Relaxed structures from a DFT study of SiF2 adsorbed on α-cristobalite SiO2(101) with 2.4 OSiMe3 and 2.4 OH per nm²

They can include metastable forms and reference structures, such as a clean host or a free molecule. Learned potentials proposed many of the starting structures, and made any amorphous part.

A slab (C12F2H48O64Si37), relaxed in r2SCAN+rVV10 with the first 40 atoms held:
163
Lattice="12.8567 0 0 -2.0524 12.6918 0 0 0 29" pbc="T T F"
H 7.08 2.814 5
H 3.353 5.987 5
H -0.375 9.16 5
H 8.755 12.333 5
H 1.73 0.184 5.474
H 10.859 3.357 5.474
H 7.132 6.53 5.474
H 3.405 9.703 5.474
O 5.86 1.102 6.332
O 2.133 4.275 6.332
O 11.262 7.448 6.332
O 7.535 10.621 6.332
Si 6.589 2.542 6.355
Si 2.862 5.715 6.355
Si -0.866 8.888 6.355
Si 8.264 12.061 6.355
Si 2.254 0.294 6.843
O 9.267 0.518 6.773
Si 11.383 3.467 6.843
O 5.539 3.691 6.773
Si 7.656 6.64 6.843
O 1.812 6.864 6.773
Si 3.929 9.813 6.843
O 10.941 10.037 6.773
O 0 2.816 6.898
O 9.129 5.989 6.898
O 5.402 9.162 6.898
O 1.675 12.335 6.898
Si 5.232 0.017 7.345
O 2.383 1.84 7.29
Si 1.505 3.19 7.345
O 11.512 5.013 7.29
Si 10.634 6.363 7.345
O 7.785 8.186 7.29
Si 6.907 9.536 7.345
O 4.058 11.358 7.29
O 7.806 2.577 7.414
O 4.078 5.75 7.414
O 0.351 8.923 7.414
O 9.48 12.096 7.414
Si 9.105 1.721 7.84
Si 5.377 4.892 7.847
Si 1.649 8.069 7.836
Si 10.778 11.233 7.845
O 10.412 2.671 7.866
O 6.682 5.845 7.865
O 2.956 9.017 7.864
O -0.78 12.197 7.868
O 5.266 0.639 8.836
O 10.669 7.007 8.825
O 6.96 10.164 8.837
O 1.486 3.795 8.857
O 8.916 1.124 9.325
O 5.186 4.297 9.334
O 1.435 7.472 9.313
O 10.591 10.6 9.317
O 9.656 5.065 10.238
O 5.883 8.247 10.236
Si 4.83 0.22 10.337
Si 10.256 6.566 10.321
Si 6.526 9.726 10.33
O 2.099 11.449 10.261
O 0.486 1.946 10.424
Si 1.135 3.432 10.392
O 3.656 6.919 10.633
O 11.101 0.593 10.736
O 7.399 3.786 10.704
Si 2.174 7.544 10.744
Si 9.591 1.174 10.787
Si 5.889 4.346 10.79
O -0.083 10.048 10.765
Si -1.594 10.608 10.787
O 3.751 1.278 10.9
O 9.119 7.549 10.906
O 5.416 10.75 10.901
O 0.048 4.433 11.05
Si 5.117 7.24 11.246
O 6.119 0.254 11.305
Si 12.588 0.826 11.285
O 2.457 3.505 11.305
Si 8.885 4.083 11.27
O 11.55 6.653 11.277
O 2.29 9.059 11.296
O 7.784 9.763 11.336
Si 1.403 10.418 11.302
O -1.508 12.145 11.309
O 9.686 2.682 11.362
O 5.949 5.861 11.362
O 8.717 0.257 11.768
O 5.038 3.423 11.796
O 1.305 6.659 11.763
O 10.375 9.699 11.765
Si 5.31 12.063 11.842
Si 3.663 2.574 11.861
Si -0.068 5.82 11.89
Si 9.004 8.85 11.876
O 5.034 7.849 12.746
O 8.888 4.693 12.77
O 1.424 11.007 12.803
O 12.563 1.3 12.898
H 8.485 5.553 12.92
H 4.665 8.729 12.868
H 12.353 2.218 13.115
H 0.674 11.5 13.162
H -0.005 8.655 13.316
O 3.374 2.127 13.372
O 8.742 8.345 13.369
O 5.105 11.621 13.37
O -0.29 5.564 13.462
H 7.465 2.002 13.691
F 9.667 11.658 13.731
H 5.759 1.624 13.946
H 11.205 8.365 13.871
F -0.801 12.184 14.128
H 4.056 5.07 14.198
C -0.605 8.329 14.169
H 2.355 7.036 14.277
C 6.751 1.561 14.394
H 1.041 3.885 14.353
H 6.389 9.848 14.4
Si 12.619 0.03 14.567
H 7.089 5.999 14.635
H 9.606 0.402 14.659
H 5.385 4.02 14.687
Si -0.048 6.645 14.725
Si 5.187 12.5 14.789
Si 3.239 2.821 14.878
C 4.36 4.31 14.923
Si 8.172 8.197 14.92
H 5.715 8.352 15.044
H -0.454 9.069 14.96
H 8.775 5.754 15.123
C 6.539 9.06 15.138
C 1.458 3.272 15.154
C 1.758 6.792 15.158
H 6.765 2.183 15.292
H 0.852 2.367 15.262
C 7.898 6.387 15.262
C 6.941 12.582 15.405
H 3.026 11.604 15.542
H 2.175 5.897 15.613
H 7.403 11.616 15.604
H 9.625 9.974 15.822
H 4.361 4.782 15.91
H 10.765 5.961 15.948
H 1.877 7.615 15.87
H 3.134 0.631 15.986
C 4.035 11.63 15.957
H 1.349 3.828 16.088
H 10.355 8.396 16.122
C 9.411 8.938 16.095
H 6.489 9.514 16.13
H 4.363 10.598 16.1
H 4.742 1.328 16.202
C 3.681 1.56 16.167
C 11.835 5.979 16.161
H 9.037 0.483 16.323
H 7.569 6.269 16.299
H -0.715 4.958 16.395
H 3.991 12.109 16.938
H -0.87 6.589 17.055
H 8.995 8.939 17.106
H 3.383 1.929 17.153

A slab (C12F2H48O64Si37), relaxed in r2SCAN+rVV10 with the first 40 atoms held:
163
Lattice="12.8567 0 0 -2.0524 12.6918 0 0 0 29" pbc="T T F"
H 7.08 2.814 5
H 3.353 5.987 5
H -0.375 9.16 5
H 8.755 12.333 5
H 1.73 0.184 5.474
H 10.859 3.357 5.474
H 7.132 6.53 5.474
H 3.405 9.703 5.474
O 5.86 1.102 6.332
O 2.133 4.275 6.332
O 11.262 7.448 6.332
O 7.535 10.621 6.332
Si 6.589 2.542 6.355
Si 2.862 5.715 6.355
Si -0.866 8.888 6.355
Si 8.264 12.061 6.355
Si 2.254 0.294 6.843
O 9.267 0.518 6.773
Si 11.383 3.467 6.843
O 5.539 3.691 6.773
Si 7.656 6.64 6.843
O 1.812 6.864 6.773
Si 3.929 9.813 6.843
O 10.941 10.037 6.773
O 0 2.816 6.898
O 9.129 5.989 6.898
O 5.402 9.162 6.898
O 1.675 12.335 6.898
Si 5.232 0.017 7.345
O 2.383 1.84 7.29
Si 1.505 3.19 7.345
O 11.512 5.013 7.29
Si 10.634 6.363 7.345
O 7.785 8.186 7.29
Si 6.907 9.536 7.345
O 4.058 11.358 7.29
O 7.806 2.577 7.414
O 4.078 5.75 7.414
O 0.351 8.923 7.414
O 9.48 12.096 7.414
Si 9.105 1.722 7.837
Si 5.378 4.892 7.846
Si 1.649 8.069 7.838
Si 10.778 11.233 7.845
O 10.412 2.671 7.866
O 6.682 5.846 7.865
O 2.956 9.018 7.864
O -0.78 12.198 7.869
O 5.265 0.642 8.834
O 10.669 7.013 8.823
O 6.955 10.167 8.837
O 1.49 3.781 8.861
O 8.91 1.121 9.318
O 5.19 4.298 9.334
O 1.44 7.472 9.316
O 10.594 10.598 9.318
O 9.662 5.077 10.243
O 5.865 8.259 10.234
Si 4.821 0.238 10.335
Si 10.256 6.58 10.322
Si 6.512 9.736 10.33
O 2.072 11.475 10.271
Si 1.14 3.451 10.405
O 0.483 1.969 10.481
O 11.104 0.59 10.716
O 7.408 3.793 10.701
O 3.651 6.918 10.653
Si 9.595 1.176 10.774
Si 5.899 4.355 10.787
Si 2.174 7.557 10.751
O -0.089 10.045 10.784
Si -1.597 10.61 10.789
O 3.749 1.307 10.889
O 9.116 7.566 10.901
O 5.406 10.763 10.904
O 0.058 4.478 11.023
Si 5.118 7.245 11.25
O 6.113 0.269 11.301
Si 12.577 0.831 11.304
O 9.698 2.684 11.344
O 2.463 3.532 11.317
Si 8.895 4.085 11.268
O 11.545 6.682 11.28
O 2.301 9.079 11.282
O 7.768 9.77 11.34
Si 1.401 10.426 11.311
O -1.51 12.148 11.313
O 5.962 5.872 11.352
O 8.719 0.263 11.759
O 5.048 3.439 11.797
O 1.294 6.7 11.784
O 10.353 9.726 11.778
Si 5.304 12.081 11.839
Si 3.67 2.594 11.863
Si -0.071 5.845 11.889
Si 8.99 8.858 11.879
O 8.905 4.678 12.773
O 5.053 7.848 12.753
O 1.434 10.984 12.822
O 12.515 1.189 12.931
H 8.462 5.514 12.945
H 4.665 8.719 12.885
H 0.749 11.561 13.184
H 12.273 2.063 13.266
O 3.401 2.131 13.371
O 8.728 8.357 13.373
H -0.035 8.666 13.415
O 5.102 11.662 13.373
O -0.305 5.561 13.453
H 7.517 2.066 13.648
H 5.819 1.687 13.947
H 11.158 8.344 13.906
H 4.024 5.096 14.158
C -0.662 8.304 14.234
H 1.041 3.861 14.321
H 6.373 9.869 14.349
Si 10.596 12.242 14.335
F -0.623 12.355 14.267
C 6.822 1.628 14.371
H 6.95 6.025 14.448
H 2.295 7.05 14.363
H 9.687 0.388 14.472
H 5.367 4.075 14.67
Si -0.105 6.606 14.75
Si 5.264 12.57 14.769
Si 3.243 2.84 14.87
C 4.336 4.352 14.896
Si 8.101 8.163 14.899
C 1.452 3.246 15.123
H 8.574 5.69 15.09
H 5.66 8.442 15.095
H -0.542 9.013 15.058
C 6.518 9.114 15.121
H 0.878 2.322 15.201
C 7.716 6.36 15.155
C 1.689 6.761 15.225
H 6.856 2.256 15.265
C 7.053 12.628 15.28
F 12.384 0.62 15.525
H 7.494 11.657 15.502
H 2.113 5.852 15.647
H 3.133 11.72 15.648
H 4.325 4.838 15.875
H 10.687 5.826 15.868
H 9.6 9.814 15.949
H 3.206 0.672 16.026
H 1.786 7.554 15.972
C 4.16 11.747 16.016
H 1.31 3.785 16.062
C 11.745 5.873 16.131
C 9.339 8.771 16.147
H 6.524 9.621 16.089
H 9.233 0.572 16.161
H 4.799 1.418 16.207
C 3.731 1.618 16.179
H 7.283 6.239 16.153
H 10.261 8.192 16.16
H 4.481 10.718 16.184
H -0.78 4.855 16.344
H 4.163 12.264 16.978
H -1.018 6.456 17.051
H 8.895 8.72 17.145
H 3.435 2.003 17.159

A slab (C12F2H48O64Si37), relaxed in r2SCAN+rVV10 with the first 40 atoms held:
163
Lattice="12.8567 0 0 -2.0524 12.6918 0 0 0 29" pbc="T T F"
H 7.08 2.814 5
H 3.353 5.987 5
H -0.375 9.16 5
H 8.755 12.333 5
H 1.73 0.184 5.474
H 10.859 3.357 5.474
H 7.132 6.53 5.474
H 3.405 9.703 5.474
O 5.86 1.102 6.332
O 2.133 4.275 6.332
O 11.262 7.448 6.332
O 7.535 10.621 6.332
Si 6.589 2.542 6.355
Si 2.862 5.715 6.355
Si -0.866 8.888 6.355
Si 8.264 12.061 6.355
Si 2.254 0.294 6.843
O 9.267 0.518 6.773
Si 11.383 3.467 6.843
O 5.539 3.691 6.773
Si 7.656 6.64 6.843
O 1.812 6.864 6.773
Si 3.929 9.813 6.843
O 10.941 10.037 6.773
O 0 2.816 6.898
O 9.129 5.989 6.898
O 5.402 9.162 6.898
O 1.675 12.335 6.898
Si 5.232 0.017 7.345
O 2.383 1.84 7.29
Si 1.505 3.19 7.345
O 11.512 5.013 7.29
Si 10.634 6.363 7.345
O 7.785 8.186 7.29
Si 6.907 9.536 7.345
O 4.058 11.358 7.29
O 7.806 2.577 7.414
O 4.078 5.75 7.414
O 0.351 8.923 7.414
O 9.48 12.096 7.414
Si 9.105 1.721 7.84
Si 5.377 4.892 7.847
Si 1.649 8.069 7.835
Si 10.778 11.233 7.846
O 10.412 2.671 7.866
O 6.682 5.844 7.865
O 2.956 9.017 7.864
O -0.78 12.197 7.868
O 5.269 0.636 8.838
O 10.67 7.005 8.826
O 6.966 10.163 8.836
O 1.485 3.798 8.856
O 8.915 1.123 9.325
O 5.183 4.296 9.333
O 1.431 7.474 9.312
O 10.589 10.6 9.318
O 9.659 5.06 10.24
O 5.892 8.239 10.229
Si 4.833 0.21 10.337
Si 10.26 6.56 10.322
Si 6.53 9.719 10.327
O 2.102 11.439 10.257
O 0.486 1.94 10.408
Si 1.136 3.426 10.39
O 3.658 6.922 10.62
O 11.1 0.593 10.739
O 7.398 3.786 10.697
Si 2.174 7.541 10.741
Si 9.588 1.171 10.789
Si 5.887 4.343 10.789
O -0.085 10.048 10.764
Si -1.595 10.609 10.788
O 3.752 1.266 10.903
O 9.125 7.544 10.911
O 5.416 10.741 10.893
O 0.048 4.419 11.061
Si 5.118 7.238 11.239
O 6.119 0.24 11.311
Si 12.589 0.827 11.279
O 2.458 3.493 11.303
Si 8.882 4.081 11.27
O 11.556 6.645 11.276
O 2.283 9.053 11.303
O 7.785 9.757 11.336
Si 1.402 10.415 11.301
O -1.509 12.145 11.31
O 9.679 2.677 11.367
O 5.943 5.857 11.364
O 8.715 0.248 11.767
O 5.04 3.414 11.793
O 1.313 6.644 11.756
O 10.375 9.7 11.768
Si 5.312 12.05 11.841
Si 3.666 2.564 11.861
Si -0.063 5.812 11.893
Si 9.007 8.847 11.878
O 5.028 7.853 12.736
O 8.879 4.693 12.769
O 1.423 11.013 12.799
O 12.574 1.316 12.888
H 8.489 5.56 12.913
H 4.665 8.737 12.854
H 12.36 2.235 13.097
H 0.673 11.508 13.155
H 0.005 8.659 13.285
O 3.38 2.12 13.373
O 8.742 8.341 13.371
O 5.114 11.591 13.365
O -0.282 5.571 13.469
H 7.49 1.962 13.725
F 9.663 11.686 13.72
H 5.777 1.597 13.942
H 11.228 8.372 13.874
F -0.804 12.2 14.127
H 4.099 5.052 14.208
H 2.391 7.03 14.216
C -0.577 8.341 14.153
C 6.758 1.521 14.409
H 1.072 3.901 14.357
H 6.366 9.793 14.443
Si 12.617 0.055 14.558
H 9.605 0.313 14.713
H 5.417 3.988 14.694
H 7.19 5.953 14.726
Si -0.008 6.664 14.716
Si 5.174 12.453 14.795
Si 3.256 2.811 14.882
C 4.394 4.288 14.932
Si 8.203 8.195 14.933
H -0.412 9.091 14.931
H 5.74 8.253 15.027
H 8.907 5.78 15.121
C 1.806 6.807 15.111
C 1.482 3.286 15.16
C 6.536 8.987 15.157
H 6.76 2.134 15.314
H 0.864 2.389 15.271
C 8.015 6.379 15.306
C 6.915 12.51 15.449
H 2.99 11.564 15.497
H 2.225 5.917 15.577
H 7.355 11.539 15.667
H 1.944 7.642 15.806
H 9.611 10.038 15.773
H 4.399 4.755 15.92
C 3.993 11.573 15.928
H 3.119 0.621 15.986
H 10.83 6.04 16.018
H 1.382 3.847 16.092
H 10.387 8.49 16.111
C 9.428 9.005 16.077
H 4.31 10.535 16.053
H 4.74 1.29 16.197
C 3.682 1.54 16.166
C -0.95 6.028 16.188
H 6.456 9.405 16.164
H 9.001 0.419 16.362
H -0.662 5 16.418
H 7.749 6.258 16.361
H 3.939 12.031 16.918
H -0.745 6.639 17.07
H 9.021 9.024 17.092
H 3.395 1.912 17.154

A slab (C12F2H48O64Si37), relaxed in r2SCAN+rVV10 with the first 40 atoms held:
163
Lattice="12.8567 0 0 -2.0524 12.6918 0 0 0 29" pbc="T T F"
H 7.08 2.814 5
H 3.353 5.987 5
H -0.375 9.16 5
H 8.755 12.333 5
H 1.73 0.184 5.474
H 10.859 3.357 5.474
H 7.132 6.53 5.474
H 3.405 9.703 5.474
O 5.86 1.102 6.332
O 2.133 4.275 6.332
O 11.262 7.448 6.332
O 7.535 10.621 6.332
Si 6.589 2.542 6.355
Si 2.862 5.715 6.355
Si -0.866 8.888 6.355
Si 8.264 12.061 6.355
Si 2.254 0.294 6.843
O 9.267 0.518 6.773
Si 11.383 3.467 6.843
O 5.539 3.691 6.773
Si 7.656 6.64 6.843
O 1.812 6.864 6.773
Si 3.929 9.813 6.843
O 10.941 10.037 6.773
O 0 2.816 6.898
O 9.129 5.989 6.898
O 5.402 9.162 6.898
O 1.675 12.335 6.898
Si 5.232 0.017 7.345
O 2.383 1.84 7.29
Si 1.505 3.19 7.345
O 11.512 5.013 7.29
Si 10.634 6.363 7.345
O 7.785 8.186 7.29
Si 6.907 9.536 7.345
O 4.058 11.358 7.29
O 7.806 2.577 7.414
O 4.078 5.75 7.414
O 0.351 8.923 7.414
O 9.48 12.096 7.414
Si 9.105 1.722 7.837
Si 5.378 4.892 7.846
Si 1.649 8.069 7.838
Si 10.778 11.233 7.845
O 10.412 2.671 7.867
O 6.682 5.846 7.865
O 2.956 9.018 7.864
O -0.78 12.198 7.869
O 5.264 0.643 8.833
O 10.669 7.013 8.823
O 6.953 10.167 8.837
O 1.49 3.781 8.861
O 8.909 1.121 9.318
O 5.191 4.299 9.334
O 1.441 7.471 9.317
O 10.594 10.598 9.317
O 9.659 5.081 10.244
O 5.863 8.263 10.237
Si 4.821 0.242 10.335
Si 10.254 6.583 10.321
Si 6.511 9.74 10.331
O 2.072 11.479 10.275
Si 1.139 3.454 10.405
O 0.483 1.973 10.485
O 11.105 0.592 10.712
O 7.408 3.793 10.703
O 3.651 6.919 10.658
Si 9.596 1.178 10.773
Si 5.899 4.356 10.787
Si 2.174 7.559 10.752
O -0.088 10.047 10.784
Si -1.596 10.612 10.789
O 3.749 1.312 10.888
O 9.115 7.57 10.899
O 5.406 10.767 10.907
O 0.058 4.484 11.019
O 6.114 0.276 11.299
Si 12.576 0.832 11.304
O 9.701 2.686 11.341
O 2.463 3.537 11.317
Si 8.895 4.086 11.268
O 11.544 6.686 11.28
Si 5.118 7.246 11.253
O 2.303 9.081 11.28
O 7.768 9.774 11.34
Si 1.401 10.428 11.312
O -1.509 12.15 11.312
O 5.964 5.874 11.351
O 8.721 0.266 11.759
O 5.046 3.443 11.799
O 1.292 6.705 11.787
O 10.353 9.729 11.778
Si 5.304 12.088 11.84
Si 3.669 2.598 11.863
Si -0.073 5.849 11.888
Si 8.99 8.862 11.878
O 8.906 4.678 12.774
O 5.056 7.847 12.757
O 1.433 10.983 12.825
O 12.508 1.187 12.932
H 8.455 5.51 12.949
H 4.666 8.717 12.89
H 0.745 11.555 13.188
H 12.259 2.058 13.268
O 3.397 2.133 13.37
O -0.309 5.559 13.45
O 8.728 8.361 13.372
H -0.043 8.663 13.423
O 5.099 11.676 13.376
H 7.503 2.084 13.635
H 5.808 1.699 13.944
H 11.146 8.341 13.901
H 3.991 5.105 14.148
C -0.677 8.299 14.237
H 1.022 3.852 14.315
H 6.381 9.89 14.333
Si 10.587 12.232 14.334
F -0.631 12.344 14.269
C 6.813 1.646 14.362
H 6.918 6.047 14.42
H 2.277 7.055 14.395
H 9.682 0.433 14.465
H 5.343 4.097 14.66
Si -0.124 6.599 14.752
Si 5.265 12.591 14.766
Si 3.231 2.845 14.868
C 4.31 4.366 14.888
Si 8.091 8.169 14.894
C 1.436 3.236 15.116
H 8.53 5.689 15.081
C 7.68 6.369 15.137
H 5.654 8.482 15.103
H -0.562 9.005 15.064
C 6.521 9.143 15.114
H 0.869 2.309 15.19
C 1.664 6.756 15.248
H 6.849 2.278 15.254
C 7.055 12.66 15.271
F 12.378 0.607 15.528
H 7.505 11.691 15.482
H 2.087 5.846 15.667
H 3.14 11.739 15.659
H 10.657 5.808 15.84
H 4.298 4.855 15.865
H 3.209 0.682 16.035
H 1.749 7.544 16.002
H 9.596 9.797 15.969
C 4.17 11.772 16.022
H 1.288 3.771 16.057
C 11.711 5.856 16.117
H 7.234 6.248 16.129
H 6.541 9.662 16.074
H 9.232 0.596 16.157
H 4.798 1.44 16.21
C 3.727 1.632 16.182
H 10.247 8.168 16.16
C 9.329 8.752 16.152
H 4.494 10.744 16.195
H 12.043 4.837 16.326
H 11.792 6.432 17.042
H 4.175 12.294 16.981
H 8.882 8.691 17.148
H 3.43 2.02 17.16

A slab (C12F2H48O64Si37), relaxed in r2SCAN+rVV10 with the first 40 atoms held:
163
Lattice="12.8567 0 0 -2.0524 12.6918 0 0 0 29" pbc="T T F"
H 7.08 2.814 5
H 3.353 5.987 5
H -0.375 9.16 5
H 8.755 12.333 5
H 1.73 0.184 5.474
H 10.859 3.357 5.474
H 7.132 6.53 5.474
H 3.405 9.703 5.474
O 5.86 1.102 6.332
O 2.133 4.275 6.332
O 11.262 7.448 6.332
O 7.535 10.621 6.332
Si 6.589 2.542 6.355
Si 2.862 5.715 6.355
Si -0.866 8.888 6.355
Si 8.264 12.061 6.355
Si 2.254 0.294 6.843
O 9.267 0.518 6.773
Si 11.383 3.467 6.843
O 5.539 3.691 6.773
Si 7.656 6.64 6.843
O 1.812 6.864 6.773
Si 3.929 9.813 6.843
O 10.941 10.037 6.773
O 0 2.816 6.898
O 9.129 5.989 6.898
O 5.402 9.162 6.898
O 1.675 12.335 6.898
Si 5.232 0.017 7.345
O 2.383 1.84 7.29
Si 1.505 3.19 7.345
O 11.512 5.013 7.29
Si 10.634 6.363 7.345
O 7.785 8.186 7.29
Si 6.907 9.536 7.345
O 4.058 11.358 7.29
O 7.806 2.577 7.414
O 4.078 5.75 7.414
O 0.351 8.923 7.414
O 9.48 12.096 7.414
Si 9.105 1.722 7.836
Si 5.375 4.892 7.849
Si 1.648 8.068 7.84
O 10.411 2.671 7.867
O 6.681 5.845 7.866
O 2.957 9.016 7.866
Si 10.778 11.235 7.852
O -0.773 12.188 7.865
O 5.269 0.641 8.832
O 1.54 3.811 8.841
O 10.685 6.999 8.828
O 6.93 10.146 8.851
O 8.894 1.119 9.316
O 5.174 4.305 9.339
O 1.421 7.493 9.326
O 10.576 10.636 9.338
O 0.457 1.901 10.238
O 9.537 5.104 10.202
O 2.085 11.435 10.248
Si 4.8 0.217 10.314
Si 1.086 3.389 10.336
Si 10.217 6.569 10.31
O 5.821 8.261 10.281
Si 6.484 9.733 10.349
O 11.07 0.593 10.747
O 3.593 6.936 10.71
Si 9.58 1.202 10.771
O 7.332 3.773 10.785
Si 5.825 4.346 10.819
Si 2.099 7.539 10.787
O 9.112 7.616 10.849
O -0.128 10.092 10.797
Si -1.631 10.683 10.821
O 3.699 1.26 10.857
O -0.012 4.432 10.894
O 5.39 10.776 10.933
O 6.071 0.275 11.307
Si 12.563 0.917 11.284
O 9.665 2.717 11.318
O 2.348 3.443 11.343
Si 8.841 4.103 11.27
O 11.469 6.599 11.322
Si 5.064 7.249 11.294
Si 1.367 10.437 11.309
O 5.889 5.864 11.393
O 2.198 9.05 11.373
O 7.736 9.774 11.367
O -1.541 12.207 11.36
O 8.684 0.304 11.767
Si 3.584 2.535 11.849
O 4.934 3.428 11.798
O 1.215 6.634 11.774
O 10.32 9.78 11.808
Si 5.277 12.112 11.838
Si -0.127 5.731 11.852
Si 8.984 8.869 11.866
O 12.589 1.598 12.746
O 8.905 4.726 12.764
O 5.017 7.859 12.8
O 1.403 11.073 12.802
H 8.436 5.55 12.93
H 4.547 8.688 12.932
H 1.072 11.968 12.927
H 11.794 1.968 13.148
H 8.726 11.649 13.067
O 3.344 1.98 13.339
O 8.735 8.308 13.347
O -0.321 5.322 13.389
O 5.083 11.758 13.4
H 7.498 2.244 13.517
H -0.081 8.383 13.647
H 11.058 8.072 13.9
H 5.862 1.776 13.989
H 6.585 6.167 14.061
H 6.417 9.897 14.09
C 8.977 11.792 14.12
H 3.658 4.939 14.225
H 9.996 12.182 14.174
F 10.229 1.744 14.317
C 6.905 1.785 14.311
C -0.813 7.978 14.353
H 0.786 3.416 14.463
H 8.957 10.818 14.605
Si 7.507 0.06 14.69
H 5.093 4.038 14.71
Si -0.351 6.228 14.788
Si 7.974 8.095 14.808
Si 9.853 0.282 14.904
Si 3.103 2.603 14.87
C 4.041 4.211 14.946
C 7.249 6.382 14.901
H 2.067 6.726 14.855
H 7.997 5.592 14.983
C 6.636 9.373 15.019
H 0.811 1.783 15.119
H 6.992 2.429 15.19
C 1.283 2.766 15.184
H -0.788 8.617 15.239
H 10.317 5.286 15.445
H 5.706 8.915 15.363
C 1.339 6.32 15.562
H 6.631 6.329 15.802
H 6.94 10.111 15.763
H 3.426 0.367 15.874
H 3.988 4.671 15.935
C 11.312 5.328 15.895
H 1.707 5.36 15.916
H 11.651 4.296 16.017
H 3.6 11.834 16.01
C 3.775 1.379 16.099
H 4.862 1.364 16.13
H 1.107 3.155 16.19
H 9.981 7.566 16.191
C 9.198 8.321 16.191
H 9.675 9.303 16.166
C 4.656 12.035 16.207
H 1.3 7.001 16.418
F 10.209 0.387 16.465
H 5.123 11.102 16.516
H 11.229 5.774 16.888
H 6.77 0.045 17.041
H 3.417 1.631 17.101
H 8.659 8.242 17.14
